Relaxed point defects in Ba6ThO8 (Fm-3m)

Each is one defect in a periodic cell, named by the atoms that it adds and removes. Nearby atoms may have rearranged, and its site needn't be the most stable one. Unless it was free, the lattice is the bulk crystal's, which may come from another functional.

Th in place of one O atom (Ba24O31Th5, charge +3, atomic moments summing to 0.4 μB), relaxed in r2SCAN:
60
Lattice="0 10.9889 0 -10.9889 0 0 0 0 10.9889" pbc="T T T"
O -3.013 5.388 0.007
Th -5.462 5.453 0.043
O -5.418 7.754 0.05
Ba -2.725 8.205 0.034
Ba -8.101 8.3 0.025
O -10.901 8.576 0.044
O -5.477 3.142 0.076
Ba -10.84 5.411 0.072
O -7.964 5.518 0.106
O -2.24 10.917 0.077
Th -10.958 10.951 0.082
O -8.688 10.983 0.087
O -0.041 2.58 0.421
O -5.422 5.427 2.36
O -10.975 0.329 2.458
Ba -5.402 2.702 2.827
O -2.341 2.679 2.803
Th -0.08 2.672 2.807
Ba -2.77 5.496 2.81
O -8.278 8.191 2.77
Ba -5.442 8.232 2.783
O -2.704 8.212 2.823
Ba -10.964 8.275 2.836
Ba -8.164 10.877 2.826
Ba -2.767 10.892 2.812
O -10.948 5.052 2.913
Ba -8.041 5.516 2.916
O -5.46 10.981 3.201
O -10.985 3.011 5.151
O -10.956 7.666 5.438
O -5.464 2.287 5.501
Th -10.965 5.392 5.513
O -2.248 5.386 5.498
O -5.462 8.589 5.515
Th -5.462 10.922 5.549
O -3.134 10.914 5.548
Ba -8.194 2.629 5.589
Ba -2.736 2.645 5.586
O -8.695 5.392 5.558
Ba -8.181 8.177 5.558
Ba -2.743 8.174 5.554
O -7.792 10.902 5.555
O -0.018 5.435 7.897
O -5.459 10.96 7.882
Ba -10.943 2.662 8.249
O -8.219 2.654 8.228
Ba -5.46 2.711 8.232
Ba -8.182 5.441 8.247
Ba -2.805 5.449 8.195
Ba -10.952 8.293 8.175
O -2.668 2.693 8.298
O -8.234 8.185 8.272
Ba -5.456 8.195 8.275
O -2.688 8.186 8.289
Ba -8.178 10.912 8.288
Ba -2.736 10.916 8.3
O -5.498 5.445 8.74
O -10.957 0.036 8.799
Ba -8.104 2.638 10.951
Ba -2.85 2.608 10.987
